Relaxed crystal structures

CsC8 (P6222), relaxed in r2SCAN:
{"group": "P6_222", "cell": {"a": 4.949, "c": 17.986}, "sites": [["Cs", "3c", 0.5, 0, 0], ["C", "6j", 0.1667, 0.3334, 0.5], ["C", "6j", 0.3333, 0.6666, 0.5], ["C", "12k", 0.3334, 0.1669, 0.5014]]}

Cs3B4C32 (P2/m), relaxed in r2SCAN:
{"group": "P2/m", "cell": {"a": 7.538, "b": 6.158, "c": 13.051, "beta": 89.95}, "sites": [["Cs", "1a", 0, 0, 0], ["Cs", "2m", 0.3239, 0, 0.3313], ["B", "2n", -0.0002, 0.5, 0.1112], ["B", "2n", 0.5004, 0.5, 0.3892], ["C", "2n", 0.3354, 0.5, 0.1104], ["C", "2n", 0.6647, 0.5, 0.1106], ["C", "2n", -0.0005, 0.5, 0.2264], ["C", "2n", 0.3336, 0.5, 0.221], ["C", "2n", 0.6668, 0.5, 0.2211], ["C", "2n", -0.0003, 0.5, 0.4444], ["C", "2n", 0.3251, 0.5, 0.4458], ["C", "2n", 0.6752, 0.5, 0.4458], ["C", "2n", 0.1749, 0.5, 0.0543], ["C", "2n", 0.5001, 0.5, 0.0557], ["C", "2n", 0.8251, 0.5, 0.0543], ["C", "2n", 0.1663, 0.5, 0.279], ["C", "2n", 0.5002, 0.5, 0.2738], ["C", "2n", 0.8333, 0.5, 0.279], ["C", "2n", 0.1645, 0.5, 0.3896], ["C", "2n", 0.8352, 0.5, 0.3895]]}

Rb2B3C22 (P-62m), relaxed in r2SCAN:
{"group": "P-62m", "cell": {"a": 12.579, "c": 5.856}, "sites": [["Rb", "1a", 0, 0, 0], ["Rb", "3f", 0.4352, 0, 0], ["B", "6k", 0.4667, 0.1337, 0.5], ["C", "2d", "1/3", "2/3", 0.5], ["C", "6k", 0.0659, 0.1317, 0.5], ["C", "6k", 0.2628, 0.1325, 0.5], ["C", "6k", 0.6681, 0.1322, 0.5], ["C", "6k", 0.0651, 0.3257, 0.5], ["C", "6k", 0.2654, 0.3309, 0.5], ["C", "6k", 0.0647, 0.5382, 0.5], ["C", "6k", 0.2705, 0.5343, 0.5]]}

Na3B4C32 (P2/m), relaxed in r2SCAN:
{"group": "P2/m", "cell": {"a": 7.535, "b": 4.609, "c": 13.05, "beta": 89.94}, "sites": [["Na", "1a", 0, 0, 0], ["Na", "2m", 0.3367, 0, 0.3334], ["B", "2n", -0.0004, 0.5, 0.1117], ["B", "2n", 0.5011, 0.5, 0.3894], ["C", "2n", 0.3356, 0.5, 0.1103], ["C", "2n", 0.6643, 0.5, 0.1108], ["C", "2n", -0.0013, 0.5, 0.2266], ["C", "2n", 0.3333, 0.5, 0.2207], ["C", "2n", 0.667, 0.5, 0.221], ["C", "2n", -0.0007, 0.5, 0.4446], ["C", "2n", 0.3252, 0.5, 0.4458], ["C", "2n", 0.6755, 0.5, 0.4457], ["C", "2n", 0.1747, 0.5, 0.0544], ["C", "2n", 0.5001, 0.5, 0.0557], ["C", "2n", 0.8251, 0.5, 0.0546], ["C", "2n", 0.1654, 0.5, 0.2789], ["C", "2n", 0.5004, 0.5, 0.2738], ["C", "2n", 0.833, 0.5, 0.2791], ["C", "2n", 0.1639, 0.5, 0.3897], ["C", "2n", 0.835, 0.5, 0.3896]]}

Rb3B4C32 (P2/m), relaxed in r2SCAN:
{"group": "P2/m", "cell": {"a": 10.951, "b": 5.806, "c": 9.052, "beta": 97.32}, "sites": [["Rb", "1a", 0, 0, 0], ["Rb", "2m", 0.3121, 0, 0.6597], ["B", "2n", 0.0368, 0.5, 0.8536], ["B", "2n", 0.7589, 0.5, 0.4639], ["C", "2n", 0.264, 0.5, 0.9673], ["C", "2n", 0.4828, 0.5, 0.0747], ["C", "2n", 0.7029, 0.5, 0.1817], ["C", "2n", 0.9236, 0.5, 0.2977], ["C", "2n", 0.1442, 0.5, 0.4032], ["C", "2n", 0.3754, 0.5, 0.5175], ["C", "2n", 0.5904, 0.5, 0.6302], ["C", "2n", 0.8131, 0.5, 0.7405], ["C", "2n", 0.2045, 0.5, 0.6906], ["C", "2n", 0.4253, 0.5, 0.7972], ["C", "2n", 0.6452, 0.5, 0.9042], ["C", "2n", 0.8629, 0.5, 0.0137], ["C", "2n", 0.1, 0.5, 0.1298], ["C", "2n", 0.3167, 0.5, 0.2425], ["C", "2n", 0.5365, 0.5, 0.3513], ["C", "2n", 0.9838, 0.5, 0.5752]]}

Rb2B3C22 (Cmmm), relaxed in r2SCAN:
{"group": "Cmmm", "cell": {"a": 12.577, "b": 21.802, "c": 5.804}, "sites": [["Rb", "4g", 0.2164, 0, 0], ["Rb", "4i", 0, 0.2095, 0], ["B", "4j", 0, 0.1344, 0.5], ["B", "8q", 0.2019, 0.0675, 0.5], ["C", "4j", 0, 0.0646, 0.5], ["C", "4j", 0, 0.2677, 0.5], ["C", "4j", 0, 0.3337, 0.5], ["C", "4j", 0, 0.4666, 0.5], ["C", "8q", 0.097, 0.0323, 0.5], ["C", "8q", 0.3064, 0.0329, 0.5], ["C", "8q", 0.1039, 0.1696, 0.5], ["C", "8q", 0.3017, 0.1675, 0.5], ["C", "8q", 0.1006, 0.2347, 0.5], ["C", "8q", 0.2999, 0.2332, 0.5], ["C", "8q", 0.4023, 0.0671, 0.5], ["C", "8q", 0.2026, 0.1368, 0.5], ["C", "8q", 0.4011, 0.1336, 0.5]]}

Rb3B4C32 (P2/m), no spin, relaxed in r2SCAN:
{"group": "P2/m", "cell": {"a": 7.535, "b": 5.789, "c": 13.055, "beta": 89.98}, "sites": [["Rb", "1a", 0, 0, 0], ["Rb", "2m", 0.3296, 0, 0.334], ["B", "2n", -0.0003, 0.5, 0.1103], ["B", "2n", 0.3345, 0.5, 0.4452], ["C", "2n", 0.3363, 0.5, 0.1113], ["C", "2n", 0.6642, 0.5, 0.1105], ["C", "2n", -0.0004, 0.5, 0.2245], ["C", "2n", 0.3334, 0.5, 0.2219], ["C", "2n", 0.6675, 0.5, 0.2209], ["C", "2n", -0.0019, 0.5, 0.4439], ["C", "2n", 0.5058, 0.5, 0.3844], ["C", "2n", 0.6681, 0.5, 0.439], ["C", "2n", 0.1758, 0.5, 0.0546], ["C", "2n", 0.5002, 0.5, 0.0556], ["C", "2n", 0.8242, 0.5, 0.0539], ["C", "2n", 0.1644, 0.5, 0.2783], ["C", "2n", 0.5023, 0.5, 0.2752], ["C", "2n", 0.8341, 0.5, 0.2778], ["C", "2n", 0.1613, 0.5, 0.3881], ["C", "2n", 0.8329, 0.5, 0.3875]]}

Sc2HfC3 (Immm), relaxed in r2SCAN:
{"group": "Immm", "cell": {"a": 3.3, "b": 9.902, "c": 4.652}, "sites": [["Hf", "2a", 0, 0, 0], ["Sc", "4g", 0, 0.3331, 0], ["C", "2c", 0.5, 0.5, 0], ["C", "4h", 0, 0.3406, 0.5]]}

TlB2C6 (P6/mmm), relaxed in r2SCAN:
{"group": "P6/mmm", "cell": {"a": 5.168, "c": 5.529}, "sites": [["Tl", "1a", 0, 0, 0], ["B", "2d", "1/3", "2/3", 0.5], ["C", "6m", 0.1604, 0.3208, 0.5]]}

CsC8 (Fddd), relaxed in r2SCAN:
{"group": "Fddd", "origin": 1, "cell": {"a": 4.95, "b": 8.576, "c": 23.953}, "sites": [["Cs", "8a", 0, 0, 0], ["C", "32h", 0.0001, 0.1666, 0.125], ["C", "32h", 0.4999, 0.1666, 0.124]]}

CsC8 (Cmmm), relaxed in r2SCAN:
{"group": "Cmmm", "cell": {"a": 4.948, "b": 11.981, "c": 4.294}, "sites": [["Cs", "2a", 0, 0, 0], ["C", "8n", 0, 0.2517, 0.3336], ["C", "8m", 0.25, 0.25, 0.1662]]}
